Relaxed structures from a DFT study of one Hf atom on free-standing pristine monolayer 1H-MoSe2

They can include metastable forms and reference structures, such as a clean host or a free molecule. Learned potentials proposed many of the starting structures, and made any amorphous part.

A slab (HfMo27Se54, net moment 2 μB), relaxed in r2SCAN+rVV10:
82
Lattice="14.8664 8.5831 0 -14.8664 8.5831 0 0 0 17" pbc="T T F"
Se -1.648 0.951 6.045
Se -3.305 3.805 6.006
Se 0.003 3.814 5.994
Se 3.309 3.813 5.987
Se 6.615 3.818 5.989
Se -8.263 6.671 5.988
Se -4.958 6.67 5.985
Se -1.652 6.666 5.988
Se 1.655 6.677 5.982
Se 4.96 6.677 5.986
Se 8.268 6.681 6.006
Se -13.207 9.535 5.996
Se -9.911 9.536 5.99
Se -6.609 9.532 5.982
Se -3.303 9.53 5.985
Se 0.001 9.533 5.987
Se 3.306 9.539 5.986
Se 6.613 9.54 5.999
Se 9.916 9.533 6.018
Se -4.955 12.393 5.99
Se -1.648 12.386 5.988
Se 1.644 12.401 5.998
Se 4.946 12.402 5.997
Se 8.257 12.39 5.998
Se -3.295 15.256 6.047
Se 3.293 15.263 6.001
Se -0.026 15.272 6.06
Mo 1.66 4.776 7.644
Mo 4.959 4.769 7.644
Mo -9.907 7.628 7.65
Mo -6.609 7.627 7.642
Mo -3.304 7.624 7.642
Mo 0.002 7.625 7.642
Mo 3.305 7.63 7.642
Mo -8.255 10.49 7.643
Mo -4.959 10.479 7.642
Mo -1.653 10.48 7.649
Mo 1.654 10.485 7.648
Mo -3.314 1.916 7.686
Mo 0.034 1.92 7.662
Mo 3.31 1.912 7.654
Mo -4.961 4.773 7.652
Mo -1.651 4.769 7.656
Mo 6.601 7.63 7.653
Mo 9.899 7.636 7.686
Mo -13.197 7.659 7.671
Mo 13.184 7.655 7.706
Mo 4.953 10.491 7.651
Mo 8.258 10.491 7.666
Mo -6.605 13.35 7.656
Mo -3.292 13.308 7.654
Mo -0.02 13.314 7.664
Mo 3.295 13.355 7.66
Mo 6.604 13.352 7.651
Se 1.673 0.971 9.335
Se -6.613 3.822 9.314
Se -3.314 3.845 9.322
Se 0.017 3.839 9.313
Se 3.312 3.823 9.305
Se -11.546 6.68 9.319
Se -8.255 6.676 9.306
Se -4.958 6.682 9.304
Se -1.65 6.679 9.305
Se 1.656 6.68 9.301
Se 4.949 6.673 9.305
Se 8.231 6.669 9.322
Se -9.901 9.539 9.306
Se -6.609 9.531 9.301
Se -3.307 9.525 9.302
Se 0.002 9.525 9.303
Se 3.304 9.532 9.305
Se 6.597 9.537 9.314
Se 9.899 9.544 9.344
Se -8.26 12.394 9.305
Se -4.963 12.371 9.31
Se -1.656 12.365 9.331
Se 1.653 12.379 9.316
Se 4.952 12.398 9.31
Se -1.637 1.07 9.437
Se -3.375 15.195 9.414
Se 0.023 15.24 9.364
Hf 13.16 7.673 11.018

A slab (HfMo27Se54, net moment 2 μB), relaxed in r2SCAN+rVV10:
82
Lattice="14.8664 8.5831 0 -14.8664 8.5831 0 0 0 17" pbc="T T F"
Se -6.624 3.824 6.207
Se -3.307 3.81 6.24
Se 3.304 3.807 6.244
Se 6.62 3.823 6.207
Se -1.651 6.649 6.214
Se 1.649 6.649 6.215
Se -8.286 6.688 6.215
Se -4.966 6.677 6.202
Se 4.962 6.676 6.203
Se 8.282 6.687 6.213
Se -9.919 9.542 6.244
Se -6.605 9.545 6.203
Se -3.301 9.53 6.203
Se -0.001 9.52 6.208
Se 3.298 9.53 6.203
Se 6.601 9.544 6.202
Se 9.913 9.542 6.24
Se -4.934 12.413 6.215
Se -1.646 12.4 6.243
Se 1.643 12.401 6.244
Se 4.931 12.414 6.215
Se -1.659 0.958 6.34
Se 0.001 3.738 6.312
Se -11.63 6.714 6.314
Se 11.629 6.713 6.311
Se 1.652 0.953 6.351
Se 0 15.258 6.351
Mo -3.361 1.94 7.935
Mo 3.356 1.941 7.941
Mo -8.273 4.776 7.87
Mo -4.978 4.781 7.871
Mo -1.672 4.776 7.902
Mo 1.67 4.776 7.905
Mo 4.976 4.781 7.873
Mo 8.27 4.776 7.87
Mo -9.896 7.642 7.905
Mo -6.614 7.635 7.862
Mo -3.307 7.623 7.861
Mo -0.001 7.615 7.87
Mo 3.304 7.623 7.862
Mo 6.611 7.635 7.861
Mo 9.895 7.642 7.901
Mo -8.24 10.503 7.872
Mo -4.95 10.492 7.862
Mo -1.653 10.466 7.873
Mo 1.65 10.466 7.873
Mo 4.947 10.492 7.862
Mo 8.237 10.503 7.871
Mo -3.302 13.331 7.905
Mo -0.003 13.288 7.941
Mo 3.3 13.331 7.905
Mo -0.009 1.827 7.992
Mo -13.281 7.667 7.998
Mo 13.279 7.676 7.991
Se -6.629 3.827 9.528
Se 6.628 3.827 9.53
Se -8.244 6.673 9.541
Se -4.968 6.69 9.52
Se -1.658 6.69 9.539
Se 1.656 6.691 9.541
Se 4.966 6.691 9.521
Se 8.243 6.674 9.539
Se -6.591 9.539 9.521
Se -3.312 9.519 9.521
Se -0.002 9.512 9.53
Se 3.31 9.52 9.521
Se 6.588 9.539 9.52
Se -4.967 12.386 9.54
Se 4.965 12.385 9.541
Se -0.003 3.83 9.558
Se -3.35 3.88 9.56
Se 3.348 3.882 9.564
Se -11.547 6.666 9.562
Se 11.548 6.669 9.557
Se -9.832 9.544 9.563
Se 9.831 9.543 9.56
Se -1.688 12.325 9.563
Se 1.685 12.325 9.563
Se -1.881 1.086 9.813
Se -12.975 9.673 9.838
Se 0.002 14.981 9.839
Hf -14.863 8.58 10.798

A slab (HfMo27Se54, net moment 2 μB), relaxed in r2SCAN+rVV10:
82
Lattice="14.8664 8.5831 0 -14.8664 8.5831 0 0 0 17" pbc="T T F"
Se -1.632 0.943 6.045
Se -6.585 3.809 5.994
Se -3.281 3.804 6.011
Se 3.336 3.811 5.982
Se -11.554 6.672 6.005
Se -8.248 6.67 5.994
Se -4.935 6.66 5.996
Se -1.631 6.651 6.006
Se 1.674 6.662 5.992
Se 4.98 6.669 5.985
Se 8.288 6.67 5.987
Se -9.892 9.529 5.992
Se -6.585 9.523 5.984
Se -3.28 9.521 5.988
Se 0.02 9.515 5.994
Se 3.323 9.529 5.984
Se 6.627 9.53 5.984
Se 9.934 9.53 6.002
Se -8.233 12.389 5.984
Se -4.932 12.384 5.984
Se -1.626 12.385 5.994
Se 1.668 12.389 5.996
Se 4.974 12.392 5.988
Se -3.279 15.248 6.002
Se 0.022 15.25 6.01
Se 1.657 0.957 6.054
Se 0.025 3.784 6.054
Mo -8.242 4.761 7.649
Mo 4.986 4.763 7.647
Mo -6.59 7.621 7.648
Mo 3.329 7.625 7.644
Mo 6.631 7.622 7.642
Mo -8.23 10.481 7.644
Mo -4.934 10.477 7.643
Mo -1.631 10.475 7.649
Mo 1.673 10.476 7.648
Mo 4.974 10.481 7.643
Mo 8.269 10.483 7.649
Mo -6.583 13.342 7.642
Mo -3.286 13.33 7.649
Mo -3.304 1.906 7.678
Mo -0.008 1.88 7.707
Mo 3.352 1.935 7.653
Mo -4.94 4.758 7.662
Mo -1.654 4.758 7.681
Mo 1.72 4.762 7.653
Mo -9.896 7.623 7.658
Mo -3.286 7.622 7.653
Mo 0.022 7.612 7.658
Mo 9.929 7.617 7.658
Mo 0.018 13.336 7.662
Mo 3.325 13.337 7.653
Mo -1.633 16.179 7.678
Mo 1.662 16.182 7.681
Se -3.303 3.811 9.342
Se 3.354 3.821 9.329
Se -8.24 6.668 9.308
Se -4.942 6.672 9.311
Se -1.641 6.683 9.322
Se 1.69 6.676 9.311
Se 4.984 6.673 9.301
Se 8.274 6.662 9.305
Se -9.872 9.535 9.311
Se -6.583 9.528 9.304
Se -3.286 9.53 9.307
Se 0.022 9.524 9.308
Se 3.327 9.528 9.304
Se 6.62 9.525 9.303
Se 9.897 9.522 9.319
Se -8.228 12.39 9.301
Se -4.94 12.38 9.303
Se -1.636 12.376 9.311
Se 1.675 12.377 9.311
Se 4.978 12.383 9.307
Se 8.268 12.389 9.312
Se -3.303 15.22 9.319
Se 0.017 15.228 9.342
Se 3.335 15.23 9.321
Se 0.035 3.857 9.382
Se -13.141 9.512 9.383
Se 13.118 9.458 9.455
Hf -0.031 1.867 11.018

A slab (HfMo27Se54, net moment 2 μB), relaxed in r2SCAN+rVV10:
82
Lattice="14.8664 8.5831 0 -14.8664 8.5831 0 0 0 17" pbc="T T F"
Se -0.321 15.086 6.637
Se 3.273 4.075 6.719
Se -8.062 6.539 6.719
Se -3.301 3.792 6.841
Se -0.024 3.844 6.848
Se 6.56 3.832 6.846
Se -4.91 6.635 6.836
Se 11.426 6.632 6.831
Se -1.664 6.679 6.83
Se 8.192 6.667 6.83
Se 1.602 6.762 6.833
Se 4.932 6.757 6.835
Se -6.629 9.508 6.846
Se -3.357 9.503 6.83
Se 6.592 9.545 6.831
Se 9.886 9.504 6.836
Se 13.157 9.503 6.847
Se -9.911 9.551 6.84
Se -0.053 9.551 6.836
Se 3.274 9.57 6.842
Se -1.77 12.32 6.831
Se 8.297 12.332 6.833
Se -5.031 12.368 6.841
Se 1.582 12.383 6.846
Se 4.957 12.383 6.849
Se 1.63 1.053 6.862
Se 3.366 15.21 6.863
Mo -0.102 1.936 8.5
Mo 3.278 2.425 8.5
Mo -4.941 4.731 8.5
Mo -1.667 4.788 8.5
Mo 8.197 4.771 8.5
Mo 1.634 4.875 8.5
Mo 4.916 4.863 8.5
Mo -9.488 7.367 8.5
Mo -6.558 7.569 8.5
Mo -3.303 7.611 8.5
Mo 9.822 7.599 8.5
Mo 13.043 7.58 8.5
Mo -0.046 7.663 8.5
Mo 3.267 7.68 8.5
Mo 6.58 7.66 8.5
Mo -11.572 8.591 8.5
Mo -1.735 10.448 8.5
Mo -8.249 10.51 8.5
Mo -4.996 10.455 8.5
Mo 1.601 10.495 8.5
Mo 4.953 10.488 8.5
Mo 8.254 10.454 8.5
Mo 11.531 10.464 8.5
Mo -0.14 13.247 8.5
Mo -3.394 13.312 8.5
Mo 3.264 13.267 8.5
Mo 6.68 13.303 8.5
Hf 1.125 15.922 8.5
Se 1.63 1.053 10.138
Se 3.366 15.209 10.138
Se -3.301 3.792 10.158
Se -0.024 3.844 10.152
Se 6.56 3.832 10.154
Se -4.91 6.635 10.164
Se 11.425 6.632 10.169
Se -1.664 6.679 10.169
Se 8.192 6.667 10.17
Se 1.602 6.762 10.167
Se 4.932 6.757 10.164
Se -6.629 9.508 10.154
Se -3.357 9.503 10.17
Se 6.592 9.545 10.169
Se 9.886 9.504 10.163
Se 13.157 9.503 10.153
Se -9.911 9.551 10.16
Se -0.053 9.551 10.164
Se 3.274 9.57 10.158
Se -1.77 12.32 10.169
Se 8.297 12.331 10.167
Se -5.03 12.368 10.159
Se 1.581 12.383 10.154
Se 4.957 12.382 10.151
Se 3.273 4.075 10.281
Se -8.062 6.539 10.281
Se -0.322 15.086 10.363

A slab (HfMo27Se54), relaxed in r2SCAN+rVV10:
82
Lattice="14.8664 8.5831 0 -14.8664 8.5831 0 0 0 17" pbc="T T F"
Se -13.21 9.534 5.441
Se 3.303 3.863 5.509
Se -9.865 9.519 5.518
Se -0.043 15.234 5.509
Se 3.342 15.226 5.518
Se -1.648 0.962 5.553
Se -3.304 3.814 5.606
Se -0.006 3.806 5.553
Se -8.242 6.665 5.601
Se -4.948 6.676 5.619
Se -1.652 6.674 5.612
Se 1.644 6.689 5.598
Se 4.957 6.676 5.613
Se 8.252 6.674 5.619
Se 11.547 6.675 5.599
Se -6.601 9.545 5.617
Se -3.3 9.538 5.629
Se -0.002 9.543 5.619
Se 3.305 9.537 5.62
Se 6.608 9.532 5.629
Se 9.911 9.537 5.612
Se -8.255 12.395 5.606
Se -4.955 12.395 5.62
Se -1.652 12.395 5.614
Se 1.655 12.394 5.606
Se 4.951 12.387 5.617
Se 8.262 12.39 5.619
Mo 3.297 1.907 7.078
Mo -13.219 7.634 7.077
Mo -3.278 1.903 7.249
Mo 0.072 1.866 7.173
Mo -1.636 4.747 7.249
Mo 1.642 4.743 7.216
Mo 4.936 4.743 7.243
Mo -9.926 7.637 7.214
Mo 13.231 7.649 7.216
Mo 0.012 13.38 7.244
Mo -4.952 4.766 7.273
Mo 8.256 4.765 7.275
Mo -6.61 7.633 7.269
Mo -3.298 7.624 7.281
Mo -0.001 7.627 7.268
Mo 3.299 7.622 7.268
Mo 6.602 7.62 7.281
Mo 9.912 7.631 7.268
Mo -8.283 10.491 7.252
Mo -4.956 10.493 7.283
Mo -1.647 10.498 7.282
Mo 1.652 10.494 7.275
Mo 4.953 10.488 7.283
Mo 8.266 10.487 7.281
Mo -3.3 13.359 7.268
Mo 3.29 13.37 7.252
Mo 6.603 13.351 7.269
Se -1.549 0.958 8.883
Se 0.047 3.723 8.883
Se 3.232 3.717 8.864
Se -6.607 3.817 8.932
Se -3.282 3.801 8.916
Se 6.586 3.81 8.915
Se -1.637 6.646 8.925
Se 1.646 6.638 8.904
Se 4.938 6.641 8.921
Se -8.284 6.69 8.904
Se -4.957 6.674 8.932
Se 8.263 6.674 8.934
Se 11.592 6.699 8.905
Se -11.598 6.759 8.903
Se -10.002 9.524 8.903
Se -6.629 9.543 8.923
Se -3.298 9.537 8.939
Se 0.003 9.533 8.934
Se 3.298 9.527 8.935
Se 6.61 9.531 8.939
Se 9.943 9.538 8.925
Se -4.95 12.406 8.935
Se -1.631 12.429 8.922
Se 1.645 12.417 8.916
Se 4.939 12.412 8.923
Se 0.049 15.369 8.865
Hf -12.755 9.269 9.349
Se 1.369 1.119 11.559

A slab (HfMo27Se54), relaxed in r2SCAN+rVV10:
82
Lattice="14.8664 8.5831 0 -14.8664 8.5831 0 0 0 17" pbc="T T F"
Se -0.001 15.265 5.44
Se -1.662 1.003 5.517
Se 1.659 1.003 5.516
Se -11.522 6.651 5.507
Se 11.52 6.651 5.507
Se -6.607 3.817 5.619
Se -3.316 3.817 5.616
Se -0.001 3.835 5.6
Se 3.313 3.817 5.616
Se 6.605 3.817 5.618
Se -8.259 6.677 5.612
Se -4.96 6.679 5.628
Se -1.658 6.682 5.618
Se 1.655 6.682 5.618
Se 4.957 6.679 5.627
Se 8.256 6.677 5.612
Se -9.911 9.543 5.604
Se -6.613 9.533 5.618
Se -3.304 9.538 5.611
Se -0.001 9.537 5.605
Se 3.301 9.538 5.611
Se 6.611 9.533 5.618
Se 9.909 9.543 5.604
Se -4.965 12.385 5.597
Se -1.643 12.397 5.552
Se 1.641 12.397 5.552
Se 4.963 12.385 5.598
Mo -1.65 16.207 7.077
Mo 1.648 16.208 7.076
Mo -0.001 1.891 7.213
Mo -9.944 7.626 7.242
Mo 9.942 7.626 7.242
Mo -1.643 10.516 7.248
Mo 1.641 10.516 7.248
Mo -3.278 13.356 7.215
Mo -0.001 13.435 7.171
Mo 3.276 13.356 7.215
Mo -4.96 4.768 7.282
Mo -1.655 4.765 7.268
Mo 1.653 4.765 7.268
Mo 4.958 4.768 7.282
Mo -6.618 7.63 7.28
Mo -3.304 7.638 7.279
Mo -0.001 7.634 7.272
Mo 3.301 7.637 7.28
Mo 6.616 7.631 7.28
Mo -11.574 10.47 7.25
Mo -8.264 10.49 7.274
Mo -4.954 10.491 7.267
Mo 4.952 10.491 7.267
Mo 8.262 10.49 7.274
Mo 11.572 10.47 7.251
Mo -6.6 13.351 7.267
Mo 6.597 13.352 7.267
Se -3.3 3.794 8.922
Se -0.001 3.787 8.903
Se 3.298 3.794 8.922
Se -8.299 6.679 8.92
Se -4.96 6.681 8.937
Se -1.651 6.676 8.931
Se 1.649 6.676 8.931
Se 4.958 6.681 8.937
Se 8.297 6.678 8.92
Se -13.271 9.466 8.902
Se -9.926 9.522 8.914
Se -6.607 9.542 8.932
Se 6.605 9.542 8.933
Se 9.924 9.521 8.914
Se 13.269 9.465 8.902
Se -3.287 9.565 8.924
Se -0.001 9.563 8.915
Se 3.285 9.565 8.924
Se -8.249 12.399 8.933
Se -4.921 12.413 8.903
Se 4.919 12.413 8.903
Se 8.247 12.399 8.934
Se -1.597 12.485 8.882
Se 1.595 12.485 8.882
Se -3.185 15.247 8.863
Se 3.182 15.246 8.863
Hf 0.001 15.789 9.348
Se -0.012 14.936 11.56

A slab (HfMo27Se54, net moment 2 μB), relaxed in r2SCAN+rVV10:
82
Lattice="14.8664 8.5831 0 -14.8664 8.5831 0 0 0 17" pbc="T T F"
Se 1.651 1.315 6.637
Se -1.881 12.292 6.718
Se 5.183 12.292 6.718
Se -1.641 1.018 6.846
Se -6.52 3.812 6.832
Se -3.277 3.85 6.836
Se 6.579 3.85 6.836
Se -0.021 3.952 6.831
Se 3.322 3.952 6.831
Se -8.235 6.679 6.848
Se -4.96 6.682 6.83
Se -1.668 6.735 6.829
Se 4.969 6.735 6.829
Se 8.261 6.682 6.83
Se 11.536 6.679 6.849
Se 1.651 6.752 6.84
Se -6.641 9.543 6.841
Se -3.375 9.514 6.835
Se 6.676 9.514 6.835
Se 9.943 9.543 6.841
Se -9.923 9.601 6.846
Se -0.028 9.566 6.845
Se 3.329 9.566 6.845
Se -5.045 12.395 6.833
Se 1.651 12.387 6.841
Se -11.479 6.643 6.862
Se -0.086 15.226 6.862
Mo -3.287 1.946 8.499
Mo -0.032 2.078 8.5
Mo 3.334 2.078 8.5
Mo -8.17 4.727 8.499
Mo -4.916 4.788 8.499
Mo 8.217 4.788 8.499
Mo -1.66 4.858 8.499
Mo 1.651 4.863 8.499
Mo 4.961 4.858 8.499
Mo -6.596 7.63 8.499
Mo -3.333 7.635 8.499
Mo 6.635 7.635 8.499
Mo 9.898 7.63 8.499
Mo -9.848 7.702 8.5
Mo -0.023 7.679 8.499
Mo 3.325 7.679 8.499
Mo 13.149 7.702 8.5
Hf -13.216 8.228 8.501
Mo -8.278 10.529 8.499
Mo -5.008 10.494 8.499
Mo -1.742 10.474 8.499
Mo 1.651 10.468 8.499
Mo 5.044 10.474 8.499
Mo 8.309 10.494 8.499
Mo -0.452 13.113 8.5
Mo 3.753 13.113 8.499
Mo -3.394 13.31 8.5
Mo 1.651 14.306 8.5
Se -11.478 6.642 10.138
Se -0.086 15.226 10.138
Se -1.642 1.018 10.153
Se -6.52 3.812 10.166
Se -3.277 3.85 10.163
Se 6.579 3.85 10.163
Se -0.021 3.953 10.168
Se 3.322 3.953 10.169
Se -8.234 6.679 10.151
Se -4.96 6.682 10.169
Se -1.667 6.736 10.169
Se 4.969 6.736 10.169
Se 8.261 6.682 10.169
Se 11.536 6.679 10.151
Se 1.651 6.753 10.158
Se -6.641 9.543 10.158
Se -3.375 9.514 10.163
Se 6.676 9.514 10.163
Se 9.942 9.543 10.158
Se -9.923 9.601 10.153
Se -0.027 9.566 10.153
Se 3.329 9.566 10.153
Se -5.045 12.395 10.166
Se 1.651 12.387 10.159
Se -1.881 12.291 10.28
Se 5.183 12.291 10.28
Se 1.651 1.316 10.363

A slab (HfMo27Se54, net moment 2 μB), relaxed in r2SCAN+rVV10:
82
Lattice="14.8664 8.5831 0 -14.8664 8.5831 0 0 0 17" pbc="T T F"
Se 1.872 1.724 6.43
Se -0.557 14.682 6.431
Hf -14.004 8.085 6.81
Se -1.563 0.902 6.905
Se -3.295 3.833 7.046
Se 0.009 3.968 7.044
Se 9.898 9.519 7.046
Se -3.433 15.174 7.044
Se -6.618 3.82 7.099
Se 3.418 4 7.142
Se -8.274 6.682 7.137
Se -4.958 6.673 7.125
Se -1.653 6.713 7.133
Se 1.674 6.743 7.135
Se 8.226 6.657 7.133
Se -9.871 9.544 7.117
Se 6.608 9.54 7.125
Se -1.756 12.205 7.142
Se -5.003 12.344 7.135
Se 1.665 12.359 7.118
Se 4.942 12.406 7.137
Se 6.619 3.831 7.157
Se -11.693 6.75 7.238
Se 4.976 6.726 7.161
Se -6.609 9.526 7.151
Se -3.337 9.493 7.161
Se -0.009 9.518 7.157
Se 3.312 9.543 7.152
Mo -3.259 1.881 8.636
Mo 0.138 1.973 8.552
Mo -1.64 16.06 8.552
Mo 3.312 1.986 8.675
Mo -4.943 4.744 8.746
Mo -1.655 4.774 8.739
Mo 9.904 7.629 8.739
Mo 8.286 10.491 8.747
Mo -0.064 13.304 8.675
Mo -8.258 4.767 8.782
Mo 1.672 4.832 8.761
Mo 5.015 4.839 8.838
Mo -9.91 7.648 8.803
Mo -6.608 7.609 8.794
Mo -3.319 7.602 8.81
Mo 0.01 7.628 8.814
Mo 3.317 7.654 8.824
Mo 6.623 7.656 8.81
Mo -1.684 10.403 8.838
Mo -8.256 10.499 8.801
Mo -4.971 10.465 8.824
Mo 1.645 10.482 8.801
Mo 4.972 10.5 8.794
Mo -6.601 13.343 8.813
Mo -3.35 13.301 8.761
Mo 3.287 13.34 8.803
Mo -13.205 7.623 9.14
Se -1.54 0.889 10.164
Se 0.012 3.776 10.345
Se -3.264 15.268 10.345
Se 1.658 1.111 10.402
Se -3.271 3.731 10.358
Se -6.583 3.8 10.416
Se 3.321 3.836 10.409
Se -4.962 6.618 10.445
Se -1.651 6.633 10.448
Se -8.255 6.67 10.448
Se 8.296 6.695 10.448
Se 9.999 9.55 10.358
Se -9.957 9.577 10.41
Se 6.654 9.57 10.445
Se -1.662 12.371 10.41
Se 1.593 12.417 10.41
Se 4.962 12.396 10.448
Se -0.133 15.174 10.402
Se 1.661 6.68 10.473
Se 4.983 6.729 10.498
Se -6.629 9.51 10.467
Se -3.337 9.486 10.498
Se 0.012 9.517 10.487
Se 3.316 9.568 10.467
Se -8.237 12.396 10.486
Se -4.955 12.387 10.473
Se -11.436 6.602 10.57

A slab (HfMo27Se54), relaxed in r2SCAN+rVV10:
82
Lattice="14.8664 8.5831 0 -14.8664 8.5831 0 0 0 17" pbc="T T F"
Hf -13.216 7.952 6.281
Se 1.651 1.74 6.665
Se -9.853 9.541 7.213
Se 13.155 9.541 7.213
Se -0.192 15.086 7.186
Se 3.493 15.086 7.186
Se -3.328 3.848 7.324
Se 6.63 3.848 7.323
Se -0.076 4.002 7.264
Se 3.378 4.002 7.264
Se -8.182 6.636 7.311
Se 11.484 6.636 7.311
Se -6.574 9.533 7.33
Se 9.876 9.533 7.33
Se -4.935 6.676 7.36
Se -1.667 6.73 7.372
Se 4.969 6.73 7.372
Se 8.237 6.676 7.36
Se 1.651 6.753 7.352
Se -3.309 9.527 7.384
Se -0.008 9.538 7.402
Se 3.309 9.538 7.402
Se 6.611 9.527 7.384
Se -1.681 12.324 7.379
Se 1.651 12.34 7.372
Se 4.983 12.324 7.379
Se -4.961 12.384 7.357
Se 8.263 12.384 7.357
Mo -0.022 1.975 8.766
Mo 3.323 1.975 8.766
Mo -3.306 1.913 8.94
Mo 1.651 4.811 8.941
Mo -9.866 7.627 8.901
Mo 13.168 7.627 8.901
Mo -8.259 10.496 8.94
Mo 1.651 15.887 8.895
Mo -4.959 4.767 9.012
Mo -1.681 4.804 8.995
Mo 4.983 4.804 8.995
Mo -6.596 7.627 8.995
Mo -3.315 7.633 9.045
Mo -0.005 7.635 9.047
Mo 3.307 7.635 9.047
Mo 6.617 7.633 9.045
Mo 9.898 7.627 8.995
Mo -4.963 10.487 9.025
Mo 8.265 10.487 9.025
Mo -6.605 13.35 9.012
Mo -3.317 13.34 9.011
Mo -0.025 13.29 9.025
Mo 3.327 13.29 9.025
Mo 6.619 13.34 9.011
Mo -1.675 10.462 9.061
Mo 1.651 10.475 9.058
Mo 4.977 10.462 9.061
Se -13.216 9.434 10.263
Se -1.576 0.972 10.508
Se -9.989 9.555 10.508
Se -3.3 3.787 10.645
Se 0.011 3.758 10.552
Se 3.29 3.758 10.552
Se -11.502 6.671 10.606
Se -8.277 6.7 10.627
Se 11.579 6.7 10.627
Se -6.652 9.54 10.647
Se 9.953 9.54 10.647
Se -8.265 12.37 10.645
Se -0.063 15.254 10.606
Se -6.602 3.817 10.68
Se 1.651 6.643 10.678
Se -4.976 6.667 10.682
Se -1.66 6.663 10.698
Se 4.962 6.663 10.698
Se 8.278 6.667 10.682
Se -3.338 9.528 10.713
Se -0.007 9.525 10.72
Se 3.308 9.525 10.72
Se 6.64 9.528 10.713
Se -4.963 12.4 10.679
Se -1.677 12.388 10.698
Se 1.651 12.394 10.698
Se 4.979 12.388 10.698

A slab (HfMo27Se54, net moment 2 μB), relaxed in r2SCAN+rVV10:
82
Lattice="14.8664 8.5831 0 -14.8664 8.5831 0 0 0 17" pbc="T T F"
Se -3.837 14.78 6.265
Se 7.996 6.537 6.72
Se -6.537 3.775 6.842
Se 10.185 9.427 6.821
Se 3.333 9.533 6.844
Se 6.654 9.501 6.824
Se -5.102 12.223 6.826
Se -1.573 12.381 6.824
Se -3.229 3.885 6.93
Se 4.882 6.622 6.896
Se -11.546 6.67 6.917
Se -8.246 6.657 6.893
Se -4.939 6.687 6.887
Se -1.627 6.707 6.929
Se 1.662 6.705 6.932
Se -6.661 9.49 6.897
Se -3.314 9.524 6.874
Se 0.014 9.539 6.873
Se -8.371 12.305 6.904
Se 1.668 12.433 6.9
Se 4.989 12.392 6.85
Se 3.268 3.775 7.016
Se 0.076 3.95 7.011
Se -9.964 9.511 6.984
Se -1.418 1.3 7.061
Se 1.643 0.948 7.162
Se -0.17 15.395 7.158
Mo 12.199 7.855 7.531
Mo 9.656 7.394 8.326
Mo -3.36 13.282 8.327
Mo 8.166 4.718 8.487
Mo -4.938 4.784 8.537
Mo 6.571 7.588 8.5
Mo -4.991 10.434 8.541
Mo 8.346 10.418 8.463
Mo -1.658 10.507 8.51
Mo 1.695 10.485 8.51
Mo 5.006 10.473 8.486
Mo 6.662 13.302 8.508
Mo -3.197 2.06 8.643
Mo 4.935 4.748 8.607
Mo -1.623 4.867 8.648
Mo -9.874 7.575 8.599
Mo -6.597 7.607 8.553
Mo -3.296 7.656 8.557
Mo 0.014 7.682 8.578
Mo 3.313 7.669 8.554
Mo -8.274 10.438 8.599
Mo 0.014 13.305 8.607
Mo 3.365 13.332 8.554
Mo 1.692 4.879 8.671
Mo -11.538 10.474 8.713
Mo 1.808 16.085 8.73
Mo 0.113 2.227 8.832
Hf 13.955 8.159 9.452
Se 11.627 6.766 9.733
Se 9.954 9.364 10.055
Se 6.679 9.521 10.125
Se 8.303 12.302 10.147
Se -4.952 12.418 10.101
Se -1.729 12.424 10.132
Se -8.194 6.594 10.209
Se 8.197 6.606 10.173
Se -4.949 6.683 10.208
Se 4.956 6.7 10.214
Se -6.597 9.498 10.236
Se -3.299 9.565 10.199
Se 0.01 9.608 10.189
Se 3.364 9.576 10.181
Se 1.725 12.315 10.189
Se 5.033 12.341 10.172
Se -8.257 12.363 10.232
Se 3.334 3.848 10.327
Se -3.353 3.956 10.278
Se -1.652 6.792 10.261
Se 1.689 6.817 10.27
Se -9.86 9.47 10.301
Se 3.469 15.15 10.323
Se 0.07 4.115 10.428
Se -13.183 9.493 10.387
Se 0.333 14.934 10.639
Se -1.651 1.56 10.735

A slab (HfMo27Se54), relaxed in r2SCAN+rVV10:
82
Lattice="14.8664 8.5831 0 -14.8664 8.5831 0 0 0 17" pbc="T T F"
Se -10.835 7.08 6.035
Mo 2.389 14.725 7.279
Se 1.552 12.342 7.408
Se -0.073 15.224 7.447
Se -1.656 0.987 7.543
Se 1.641 1.025 7.541
Se -6.6 3.811 7.494
Se -3.309 3.827 7.523
Se -0.016 3.847 7.537
Se 6.587 3.843 7.518
Se 3.284 3.865 7.526
Se -8.199 6.659 7.475
Se -4.949 6.686 7.501
Se -1.665 6.693 7.52
Se 1.636 6.695 7.531
Se 4.936 6.699 7.523
Se 8.232 6.691 7.516
Se 11.529 6.7 7.521
Se -3.321 9.548 7.513
Se -0.019 9.532 7.523
Se 3.297 9.537 7.522
Se 9.898 9.549 7.519
Se -9.944 9.626 7.508
Se -6.614 9.564 7.495
Se 6.59 9.555 7.516
Se -4.978 12.42 7.517
Se -1.699 12.389 7.498
Se 4.924 12.42 7.527
Mo -9.988 7.592 9.023
Mo -8.253 4.771 9.141
Mo -6.6 7.654 9.149
Mo -3.323 1.922 9.184
Mo -0.033 1.969 9.215
Mo 3.3 1.978 9.192
Mo -4.97 4.782 9.165
Mo -1.672 4.803 9.186
Mo 1.636 4.805 9.197
Mo 4.941 4.802 9.183
Mo 8.238 4.787 9.177
Mo -3.318 7.645 9.174
Mo -0.02 7.644 9.186
Mo 6.59 7.649 9.177
Mo 9.878 7.642 9.177
Mo 13.174 7.648 9.189
Mo 3.288 7.65 9.188
Mo -8.259 10.505 9.163
Mo -4.973 10.506 9.169
Mo -1.673 10.5 9.172
Mo 1.643 10.494 9.179
Mo 4.941 10.501 9.181
Mo 8.247 10.505 9.172
Mo -0.054 13.309 9.166
Mo 3.255 13.333 9.211
Mo -3.321 13.367 9.172
Hf -13.237 7.688 9.358
Se -8.319 6.714 10.731
Se -9.928 9.473 10.749
Se -1.673 0.968 10.845
Se -6.621 3.836 10.822
Se -3.328 3.835 10.836
Se 6.589 3.818 10.833
Se -4.98 6.691 10.824
Se -1.677 6.703 10.846
Se 4.945 6.702 10.845
Se 8.234 6.689 10.839
Se 11.527 6.696 10.838
Se -6.624 9.545 10.825
Se -3.326 9.551 10.831
Se -0.011 9.553 10.838
Se 3.289 9.559 10.844
Se 6.599 9.553 10.835
Se 9.888 9.551 10.837
Se -4.975 12.413 10.83
Se -1.689 12.392 10.836
Se 1.608 12.393 10.841
Se 4.992 12.404 10.84
Se -0.033 3.875 10.859
Se 3.305 3.866 10.856
Se -11.464 6.627 10.908
Se 1.635 6.707 10.853
Se -0.12 15.195 10.92
Se 1.644 1.129 10.965
